Relaxed structures: P63/mmc GaSe(0001) on Fd-3m Ag2MoO4(111)

6 cells of GaSe(0001) on 2 of Ag2MoO4(111), with [1-100] along [1-10]; the film is strained by +0.4% and +0.4% in the plane and −0.1% along its normal. The learned potential PET-MAD placed the film on the substrate, for up to three pairs of terminations. DFT then relaxed up to 6 Å on each side of the interface, with the rest of the substrate held and the rest of the film rigid, and the same atoms of each slab alone.

The interface (32 Ag, 36 Ga, 16 Mo, 64 O and 36 Se atoms), relaxed in r2SCAN+rVV10:
184
Lattice="-3.2668 5.6582 0 -9.8003 -5.6582 0 0 0 57.6" pbc="T T F"
O -3.351 3.174 6.772
Ag -4.538 4.915 7.06
Ag -4.498 -1.57 7.331
Ag -11.581 -1.028 7.32
O -4.781 0.673 7.531
O -1.973 0.998 7.941
O -6.605 -2.032 7.992
O -11.131 0.971 8.033
Mo -3.543 1.826 7.992
O -5.898 3.318 8.264
O -9.813 -1.977 8.375
O -8.277 1.301 8.353
Mo -6.565 -3.66 8.707
Ag -6.608 -0.045 9.237
Ag -9.797 -5.317 9.368
O -3.741 2.32 9.669
Mo -6.125 3.525 10.03
Mo -9.912 -1.842 10.105
O -4.375 -1.288 10.32
O -6.735 -3.547 10.489
O -11.399 -0.954 10.571
O -8.481 -0.962 10.687
O -4.887 4.623 10.715
O -9.981 -3.497 10.796
O -6.284 1.928 10.822
Ag -6.465 -1.677 11.892
Ag -4.662 0.806 11.896
Ag -3.2 3.484 11.944
Ag -8.255 1.032 11.957
Ag -1.735 0.951 12.019
Ag -8.161 -4.687 12.05
O -11.254 -2.726 13.397
O -8.346 -2.726 13.397
O -4.721 -2.726 13.397
O -9.8 -0.207 13.397
O -3.267 -0.207 13.397
O -5.079 2.933 13.397
O -6.533 0 13.544
O 0 0 13.544
Mo -9.8 -1.886 13.991
Mo -3.267 -1.886 13.991
Ag -6.534 -3.772 14.658
Ag -3.267 1.886 14.658
Mo -6.533 0 15.325
Mo 0 0 15.325
O -9.8 -1.886 15.772
O -3.267 -1.886 15.772
O -8.346 -4.819 15.918
O -6.534 -1.679 15.918
O -7.988 0.839 15.918
O -5.079 0.84 15.918
O -1.454 0.839 15.918
O -3.267 3.979 15.918
Ag -8.167 -2.829 17.325
Ag -4.9 -2.829 17.325
Ag -9.8 0 17.325
Ag -3.267 0 17.325
Ag -4.9 2.829 17.325
Ag -1.633 2.829 17.325
O -9.8 -3.979 18.732
O -11.613 -0.839 18.732
O -7.988 -0.839 18.732
O -5.079 -0.84 18.732
O -1.454 -0.84 18.732
O -6.534 1.679 18.732
O -6.534 -3.772 18.878
O -3.267 1.886 18.878
Mo -6.533 0 19.326
Mo 0 0 19.326
Ag -9.8 -1.886 19.992
Ag -3.267 -1.886 19.992
Mo -6.534 -3.772 20.659
Mo -3.267 1.886 20.659
O -6.533 0 21.106
O 0 0 21.106
O -7.988 -2.933 21.253
O -5.079 -2.933 21.253
O -9.8 0.207 21.253
O -3.267 0.207 21.253
O -4.721 2.726 21.253
O -1.813 2.726 21.253
Ag -8.218 -0.959 22.641
Ag -9.816 -3.626 22.68
Ag -4.812 -1.11 22.657
Ag -11.617 -0.927 22.749
Ag -6.535 1.958 22.662
Ag -4.899 4.509 22.728
O -1.744 0.878 23.846
O -4.734 0.967 23.778
O -8.388 1.165 23.881
O -8.057 -4.527 24.018
O -6.59 -2.003 24.215
O -9.908 -1.62 24.278
O -3.217 3.282 24.329
Mo -6.57 -3.758 24.622
O -3.338 -1.366 24.627
Mo -3.242 1.532 24.56
Ag -6.753 -0.028 25.252
Ag -13.036 -0.034 25.454
Mo -9.94 -1.873 26.05
O -6.295 1.929 26.218
O -3.292 1.156 26.313
O -9.747 1.699 26.349
Mo -6.313 3.703 26.264
O -10.047 -3.582 26.384
O -8.442 -1.212 26.77
O -11.362 -1.099 26.788
O -4.753 4.26 26.861
O -4.331 -1.483 27.424
Ag -6.539 -1.918 27.489
Ag -5.094 0.654 27.699
Ag -2.999 2.943 27.657
Se -9.265 -4.504 29.962
Se -9.272 -0.741 29.966
Se -2.72 -0.725 30.007
Se -6.015 -2.615 30.07
Se -5.986 1.151 30.086
Se -2.723 3.029 30.155
Ga -8.227 -2.622 31.172
Ga -11.41 -0.665 31.172
Ga -4.866 -0.75 31.205
Ga -8.223 1.104 31.176
Ga -1.589 1.094 31.199
Ga -4.935 3.077 31.219
Ga -8.183 -2.626 33.612
Ga -11.438 -0.73 33.614
Ga -4.904 -0.742 33.632
Ga -8.175 1.143 33.62
Ga -1.632 1.143 33.627
Ga -4.911 3.035 33.642
Se -9.263 -4.511 34.775
Se -5.996 -2.625 34.775
Se -9.263 -0.739 34.775
Se -2.729 -0.739 34.775
Se -5.996 1.147 34.775
Se -2.729 3.033 34.775
Se -8.171 -2.624 38.04
Se -11.438 -0.738 38.04
Se -4.905 -0.738 38.04
Se -8.171 1.148 38.04
Se -1.638 1.148 38.04
Se -4.905 3.034 38.04
Ga -9.261 -4.51 39.195
Ga -5.994 -2.624 39.195
Ga -9.261 -0.738 39.195
Ga -2.727 -0.738 39.195
Ga -5.994 1.148 39.195
Ga -2.727 3.034 39.195
Ga -9.26 -4.513 41.629
Ga -5.993 -2.627 41.629
Ga -9.26 -0.741 41.629
Ga -2.726 -0.741 41.629
Ga -5.993 1.145 41.629
Ga -2.726 3.031 41.629
Se -8.17 -2.627 42.783
Se -11.437 -0.741 42.783
Se -4.903 -0.741 42.783
Se -8.17 1.145 42.783
Se -1.636 1.145 42.783
Se -4.903 3.031 42.783
Se -9.26 -4.515 46.048
Se -5.993 -2.629 46.048
Se -9.26 -0.743 46.048
Se -2.726 -0.743 46.048
Se -5.993 1.143 46.048
Se -2.727 3.029 46.048
Ga -8.171 -2.628 47.201
Ga -11.437 -0.742 47.201
Ga -4.904 -0.742 47.201
Ga -8.171 1.144 47.201
Ga -1.637 1.144 47.201
Ga -4.904 3.03 47.201
Ga -8.174 -2.628 49.642
Ga -11.441 -0.742 49.642
Ga -4.907 -0.743 49.642
Ga -8.174 1.144 49.642
Ga -1.641 1.144 49.642
Ga -4.907 3.03 49.642
Se -9.262 -4.514 50.799
Se -5.995 -2.628 50.799
Se -9.262 -0.742 50.799
Se -2.728 -0.742 50.799
Se -5.995 1.144 50.799
Se -2.728 3.03 50.799

The strained slab of P63/mmc GaSe(0001) alone (36 Ga and 36 Se atoms), relaxed in r2SCAN+rVV10:
72
Lattice="-3.2668 5.6582 0 -9.8003 -5.6582 0 0 0 34.56" pbc="T T F"
Se -9.269 -4.521 6.893
Se -6.005 -2.637 6.889
Se -9.269 -0.748 6.901
Se -2.736 -0.748 6.892
Se -6.007 1.137 6.896
Se -2.733 3.018 6.902
Ga -8.18 -2.639 8.049
Ga -4.916 -0.751 8.047
Ga -1.643 1.135 8.047
Ga -4.917 3.024 8.049
Ga -11.451 -0.749 8.056
Ga -8.184 1.141 8.053
Ga -8.178 -2.641 10.49
Ga -11.446 -0.753 10.496
Ga -4.908 -0.755 10.49
Ga -8.182 1.135 10.491
Ga -1.645 1.132 10.488
Ga -4.907 3.023 10.489
Se -9.267 -4.524 11.647
Se -6 -2.638 11.647
Se -9.267 -0.752 11.647
Se -2.733 -0.752 11.647
Se -6 1.134 11.647
Se -2.733 3.02 11.647
Se -8.175 -2.637 14.911
Se -11.442 -0.751 14.911
Se -4.908 -0.751 14.911
Se -8.175 1.135 14.911
Se -1.642 1.135 14.911
Se -4.908 3.021 14.911
Ga -9.264 -4.523 16.066
Ga -5.998 -2.637 16.066
Ga -9.264 -0.751 16.066
Ga -2.731 -0.751 16.066
Ga -5.998 1.135 16.066
Ga -2.731 3.021 16.066
Ga -9.263 -4.527 18.501
Ga -5.997 -2.64 18.501
Ga -9.263 -0.754 18.501
Ga -2.73 -0.754 18.501
Ga -5.997 1.132 18.501
Ga -2.73 3.018 18.501
Se -8.173 -2.64 19.655
Se -11.44 -0.754 19.655
Se -4.907 -0.754 19.655
Se -8.174 1.132 19.655
Se -1.64 1.132 19.655
Se -4.907 3.018 19.655
Se -9.264 -4.528 22.92
Se -5.997 -2.642 22.92
Se -9.264 -0.756 22.92
Se -2.73 -0.756 22.92
Se -5.997 1.13 22.92
Se -2.73 3.016 22.92
Ga -8.175 -2.642 24.073
Ga -11.441 -0.756 24.073
Ga -4.908 -0.756 24.073
Ga -8.175 1.131 24.073
Ga -1.641 1.131 24.073
Ga -4.908 3.017 24.073
Ga -8.178 -2.642 26.514
Ga -11.445 -0.756 26.514
Ga -4.911 -0.756 26.514
Ga -8.178 1.13 26.514
Ga -1.645 1.13 26.514
Ga -4.911 3.016 26.514
Se -9.266 -4.527 27.671
Se -5.999 -2.641 27.671
Se -9.266 -0.755 27.671
Se -2.732 -0.755 27.671
Se -5.999 1.131 27.671
Se -2.732 3.017 27.671

The interface (32 Ag, 36 Ga, 16 Mo, 64 O and 36 Se atoms), relaxed in r2SCAN+rVV10:
184
Lattice="-3.2668 5.6582 0 -9.8003 -5.6582 0 0 0 60.48" pbc="T T F"
O -6.539 -3.77 7.448
O -3.111 1.985 7.403
Ag -3.263 -1.869 8.707
Mo -6.521 -3.765 9.143
Mo -3.205 1.934 9.097
O -3.245 0.202 9.646
O -4.712 2.791 9.647
O -8.269 2.757 9.717
O -7.968 -2.91 9.758
O -9.794 0.214 9.759
O -1.785 2.739 9.804
Ag -9.759 -3.877 10.87
Ag -11.508 -0.86 10.881
Ag -8.089 -0.893 10.864
Ag -5.037 -0.873 11.013
Ag -1.475 -0.844 11.002
Ag -6.536 1.733 11.008
O -4.694 1.068 12.337
O -8.011 -4.618 12.391
O -6.549 -2.101 12.384
O -8.364 1.031 12.38
O -1.789 1.062 12.382
O -3.237 3.577 12.385
O -9.802 -1.885 12.522
O -3.258 -1.878 12.507
Mo -9.818 1.875 12.961
Mo -3.243 1.898 12.958
Ag -13.056 0.005 13.688
Ag -6.548 -0.009 13.663
Mo -9.8 -1.886 14.283
Mo -3.267 -1.886 14.283
O -6.534 -3.772 14.73
O -3.267 1.886 14.73
O -9.8 -3.565 14.876
O -11.254 -1.047 14.876
O -8.346 -1.047 14.876
O -4.721 -1.047 14.876
O -1.813 -1.047 14.876
O -6.534 2.093 14.876
Ag -8.167 -4.715 16.283
Ag -6.533 -1.886 16.283
Ag -8.167 0.943 16.283
Ag -4.9 0.943 16.283
Ag -1.633 0.943 16.283
Ag -3.267 3.772 16.283
O -11.254 -2.726 17.69
O -8.346 -2.726 17.69
O -4.721 -2.726 17.69
O -9.8 -0.207 17.69
O -3.267 -0.207 17.69
O -5.079 2.933 17.69
O -6.533 0 17.837
O 0 0 17.837
Mo -9.8 -1.886 18.284
Mo -3.267 -1.886 18.284
Ag -6.534 -3.772 18.951
Ag -3.267 1.886 18.951
Mo -6.533 0 19.617
Mo 0 0 19.617
O -9.8 -1.886 20.065
O -3.267 -1.886 20.065
O -8.346 -4.819 20.211
O -6.534 -1.679 20.211
O -7.988 0.839 20.211
O -5.079 0.84 20.211
O -1.454 0.839 20.211
O -3.267 3.979 20.211
Ag -8.167 -2.829 21.618
Ag -4.9 -2.829 21.618
Ag -9.8 0 21.618
Ag -3.267 0 21.618
Ag -4.9 2.829 21.618
Ag -1.633 2.829 21.618
O -9.8 -3.979 23.025
O -11.613 -0.839 23.025
O -7.988 -0.839 23.025
O -5.079 -0.84 23.025
O -1.454 -0.84 23.025
O -6.534 1.679 23.025
O -6.534 -3.772 23.171
O -3.267 1.886 23.171
Mo -6.533 0 23.618
Mo 0 0 23.618
Ag -9.8 -1.904 24.241
Ag -3.309 -1.889 24.27
Mo -9.832 1.844 24.95
Mo -3.255 1.926 24.94
O -9.782 -5.64 25.384
O -6.512 0.018 25.387
O -8.039 -2.996 25.537
O -9.736 0.15 25.525
O -4.757 2.718 25.496
O -1.84 2.828 25.476
O -5.161 -2.937 25.557
O -3.201 0.246 25.559
Ag -4.698 -0.875 26.909
Ag -6.323 2.077 26.947
Ag -9.656 -3.673 27.018
Ag -11.358 -0.886 27.04
Ag -8.179 -0.867 26.959
Ag -1.705 -0.882 26.977
O -3.344 3.603 27.979
O -10.784 1.165 28.057
O -1.673 1.219 28.06
O -6.391 -1.775 28.175
O -7.871 1.341 28.345
O -4.607 0.968 28.544
Mo -6.196 -3.51 28.713
Mo -3.131 2.001 28.755
Ag -6.314 0.1 29.968
O -6.333 -3.464 30.411
O -2.869 2.254 30.424
Se -10.48 -3.35 32.292
Se -7.23 -1.388 32.253
Se -10.537 0.366 32.326
Se -4.009 0.398 32.3
Se -7.228 2.296 32.276
Se -3.993 4.209 32.297
Ga -8.329 -3.364 33.417
Ga -5.066 -1.465 33.443
Ga -8.352 0.439 33.445
Ga -1.788 0.427 33.432
Ga -5.066 2.317 33.439
Ga -11.616 -1.499 33.459
Ga -8.322 -3.339 35.864
Ga -11.608 -1.475 35.879
Ga -5.071 -1.473 35.878
Ga -8.335 0.427 35.876
Ga -1.806 0.429 35.867
Ga -5.063 2.309 35.871
Se -10.512 -3.35 37.024
Se -7.245 -1.464 37.024
Se -10.512 0.422 37.024
Se -3.978 0.422 37.024
Se -7.245 2.308 37.024
Se -3.978 4.194 37.024
Se -8.332 -3.348 40.288
Se -11.599 -1.462 40.288
Se -5.065 -1.462 40.288
Se -8.332 0.424 40.288
Se -1.799 0.424 40.288
Se -5.065 2.31 40.288
Ga -10.51 -3.349 41.443
Ga -7.243 -1.462 41.443
Ga -10.51 0.424 41.443
Ga -3.976 0.424 41.443
Ga -7.243 2.31 41.443
Ga -3.976 4.196 41.443
Ga -10.512 -3.346 43.878
Ga -7.245 -1.46 43.878
Ga -10.512 0.426 43.878
Ga -3.979 0.426 43.878
Ga -7.245 2.312 43.878
Ga -3.979 4.198 43.878
Se -8.334 -3.345 45.032
Se -11.6 -1.459 45.032
Se -5.067 -1.459 45.032
Se -8.334 0.427 45.032
Se -1.8 0.427 45.032
Se -5.067 2.313 45.032
Se -10.514 -3.345 48.297
Se -7.247 -1.459 48.297
Se -10.514 0.427 48.297
Se -3.98 0.427 48.297
Se -7.247 2.313 48.297
Se -3.98 4.199 48.297
Ga -8.335 -3.345 49.45
Ga -11.602 -1.459 49.45
Ga -5.069 -1.459 49.45
Ga -8.335 0.427 49.45
Ga -1.802 0.427 49.45
Ga -5.068 2.313 49.45
Ga -8.337 -3.348 51.891
Ga -11.604 -1.462 51.891
Ga -5.071 -1.462 51.891
Ga -8.337 0.424 51.891
Ga -1.804 0.424 51.891
Ga -5.071 2.31 51.891
Se -10.514 -3.348 53.047
Se -7.247 -1.462 53.047
Se -10.514 0.425 53.047
Se -3.981 0.425 53.047
Se -7.247 2.311 53.047
Se -3.981 4.197 53.047
